Relaxed structures: F-43m ZnSe(110) on Pm-3m BaSnO3(110)

3 cells of ZnSe(110) on 3 of BaSnO3(110), with [1-1-2] along [1-11]; the film is strained by +3.3% and +3.3% in the plane and −2.0% along its normal. The learned potential PET-MAD placed the film on the substrate, for up to three pairs of terminations. DFT then relaxed up to 6 Å on each side of the interface, with the rest of the substrate held and the rest of the film rigid, and the same atoms of each slab alone.

The interface (21 Ba, 63 O, 30 Se, 21 Sn and 30 Zn atoms), relaxed in r2SCAN+rVV10:
165
Lattice="4.1233 5.8312 0 -8.2465 5.8312 0 0 0 53.76" pbc="T T F"
O -6.184 4.471 7.233
O -2.061 4.47 7.233
O 2.063 4.471 7.233
Ba -4.122 5.684 8.241
Ba 0.001 5.684 8.241
Ba -4.122 11.515 8.241
O 0.001 2.621 8.385
O -4.122 8.452 8.385
O 0.001 8.452 8.385
Sn -2.06 2.974 8.482
Sn 2.063 2.974 8.482
Sn -2.06 8.805 8.482
O -6.185 7.136 9.68
O -2.061 7.136 9.68
O 2.062 7.136 9.68
O -2.065 4.23 10.053
O 2.058 4.23 10.053
O -2.065 10.061 10.053
O -0.001 0.017 11.312
Sn -6.185 5.826 11.316
O -4.124 5.848 11.312
Sn -2.062 5.826 11.316
O -0.001 5.848 11.312
Sn 2.061 5.826 11.316
Ba -0.002 2.889 11.363
Ba -4.126 8.72 11.363
Ba -0.003 8.72 11.363
O -2.062 1.458 12.785
O -6.185 4.373 12.785
O -2.062 4.373 12.785
O 2.062 4.373 12.785
O -6.185 7.289 12.785
O -2.062 7.289 12.785
Ba 0 0 14.243
O -4.123 2.916 14.243
Sn -2.062 2.916 14.243
O 0 2.916 14.243
Sn 2.062 2.916 14.243
Ba -4.123 5.831 14.243
Ba 0 5.831 14.243
O -4.123 8.747 14.243
Sn -2.062 8.747 14.243
O -2.062 1.458 15.7
O -6.185 4.373 15.7
O -2.062 4.373 15.7
O 2.062 4.373 15.7
O -6.185 7.289 15.7
O -2.062 7.289 15.7
O 0 0 17.158
Ba -4.123 2.916 17.158
Ba 0 2.916 17.158
Sn -6.185 5.831 17.158
O -4.123 5.831 17.158
Sn -2.062 5.831 17.158
O 0 5.831 17.158
Sn 2.062 5.831 17.158
Ba -4.123 8.747 17.158
O -2.062 1.458 18.616
O -6.185 4.373 18.616
O -2.062 4.373 18.616
O 2.062 4.373 18.616
O -6.185 7.289 18.616
O -2.062 7.289 18.616
Ba 0 0 20.074
O -4.123 2.916 20.074
Sn -2.062 2.916 20.074
O 0 2.916 20.074
Sn 2.062 2.916 20.074
Ba -4.123 5.831 20.074
Ba 0 5.831 20.074
O -4.123 8.747 20.074
Sn -2.062 8.747 20.074
O -2.062 1.458 21.532
O -6.185 4.373 21.532
O -2.062 4.373 21.532
O 2.062 4.373 21.532
O -6.185 7.289 21.532
O -2.062 7.289 21.532
Ba -4.085 8.725 22.947
O 0.015 0.033 22.988
Ba -0.054 2.902 22.997
Sn -6.177 5.828 22.975
O -4.12 5.825 22.99
Sn -2.074 5.814 23.029
O -0.023 5.78 23.017
Sn 2.062 5.838 22.958
Ba 0.004 8.718 23.028
O -2.059 10.127 24.307
O 2.118 4.384 24.396
O 1.992 7.237 24.423
O -2.056 7.234 24.549
O -2.122 4.354 24.563
O -6.11 7.163 24.567
O 0.095 2.782 25.744
Sn 2.086 2.96 25.785
Ba 0.033 5.816 25.849
O -4.12 8.646 25.823
Ba -4.044 5.813 25.947
Ba 4.052 5.845 25.859
Sn -2.112 8.916 25.91
Sn -2.054 2.848 26.099
O -0.183 8.564 26.129
O -6.187 4.827 27.008
O 1.987 4.123 27.389
O -1.946 4.943 27.434
Zn 1.074 3.284 28.824
Zn -6.443 4.924 28.891
Se -2.809 8.287 28.884
Se 0.2 0.974 28.96
Se -1.166 4.736 29.034
Zn -0.931 7.101 29.578
Se -4.816 5.527 30.75
Zn 3.002 6.149 30.839
Se 2.253 3.773 30.909
Zn -2.786 4.192 30.883
Se 0.912 7.6 30.948
Zn -4.161 7.932 30.875
Zn 0.797 3.188 32.792
Se -1.247 4.65 32.775
Zn -6.104 5.074 32.797
Zn -0.611 7.062 32.847
Se -2.652 8.483 32.786
Se 0.174 0.778 32.862
Se 2.196 3.653 34.758
Zn -2.652 4.125 34.758
Se -4.676 5.597 34.758
Zn 2.845 6.069 34.758
Se 0.822 7.541 34.758
Zn -4.027 8.013 34.758
Se 0.135 0.738 36.715
Zn 0.784 3.154 36.715
Se -1.24 4.625 36.715
Zn -6.089 5.097 36.715
Zn -0.591 7.041 36.715
Se -2.614 8.513 36.715
Se 2.196 3.653 38.671
Zn -2.652 4.125 38.671
Se -4.676 5.597 38.671
Zn 2.845 6.069 38.671
Se 0.822 7.541 38.671
Zn -4.027 8.013 38.671
Se 0.135 0.738 40.627
Zn 0.784 3.154 40.627
Se -1.24 4.625 40.627
Zn -6.089 5.097 40.627
Zn -0.591 7.041 40.627
Se -2.614 8.513 40.627
Se 2.182 3.649 42.592
Zn -2.662 4.122 42.561
Se -4.69 5.593 42.592
Zn 2.836 6.066 42.561
Se 0.807 7.536 42.592
Zn -4.037 8.01 42.561
Se 0.132 0.74 44.535
Se -1.242 4.628 44.535
Se -2.616 8.515 44.535
Zn 0.778 3.154 44.596
Zn -6.094 5.098 44.596
Zn -0.596 7.042 44.596
Zn -3.054 3.988 45.993
Zn 2.444 5.932 45.993
Zn -4.428 7.876 45.993
Se 2.099 3.624 46.589
Se -4.773 5.568 46.589
Se 0.725 7.511 46.589

The strained slab of F-43m ZnSe(110) alone (30 Se and 30 Zn atoms), relaxed in r2SCAN+rVV10:
60
Lattice="4.1233 5.8312 0 -8.2465 5.8312 0 0 0 32" pbc="T T F"
Se 0.026 0.476 7.102
Se -1.348 4.364 7.103
Se -2.723 8.251 7.103
Zn 0.368 2.785 7.699
Zn -6.504 4.728 7.7
Zn -1.005 6.672 7.7
Zn -2.671 3.9 9.097
Zn 2.827 5.843 9.097
Zn -4.046 7.786 9.097
Se 2.18 3.427 9.16
Se -4.693 5.369 9.159
Se 0.807 7.314 9.16
Se 0.104 0.509 11.102
Zn 0.76 2.927 11.135
Se -1.27 4.395 11.102
Zn -6.113 4.871 11.135
Zn -0.615 6.814 11.135
Se -2.645 8.284 11.102
Se 2.184 3.428 13.068
Zn -2.665 3.9 13.068
Se -4.688 5.372 13.068
Zn 2.833 5.844 13.068
Se 0.81 7.316 13.068
Zn -4.039 7.788 13.068
Se 0.122 0.513 15.024
Zn 0.771 2.928 15.024
Se -1.252 4.4 15.024
Zn -6.101 4.872 15.024
Zn -0.603 6.816 15.024
Se -2.626 8.287 15.024
Se 2.184 3.428 16.98
Zn -2.665 3.9 16.98
Se -4.688 5.372 16.98
Zn 2.833 5.844 16.98
Se 0.81 7.316 16.98
Zn -4.039 7.788 16.98
Se 0.122 0.513 18.936
Zn 0.771 2.928 18.936
Se -1.252 4.4 18.936
Zn -6.101 4.872 18.936
Zn -0.603 6.816 18.936
Se -2.626 8.287 18.936
Se 2.17 3.423 20.901
Zn -2.674 3.897 20.87
Se -4.702 5.367 20.901
Zn 2.823 5.841 20.87
Se 0.795 7.311 20.901
Zn -4.049 7.785 20.87
Se 0.12 0.515 22.844
Se -1.254 4.402 22.844
Se -2.629 8.29 22.844
Zn 0.766 2.929 22.906
Zn -6.106 4.873 22.906
Zn -0.609 6.817 22.906
Zn -3.066 3.763 24.302
Zn 2.432 5.707 24.302
Zn -4.44 7.651 24.302
Se 2.087 3.399 24.898
Se -4.785 5.342 24.898
Se 0.713 7.286 24.898
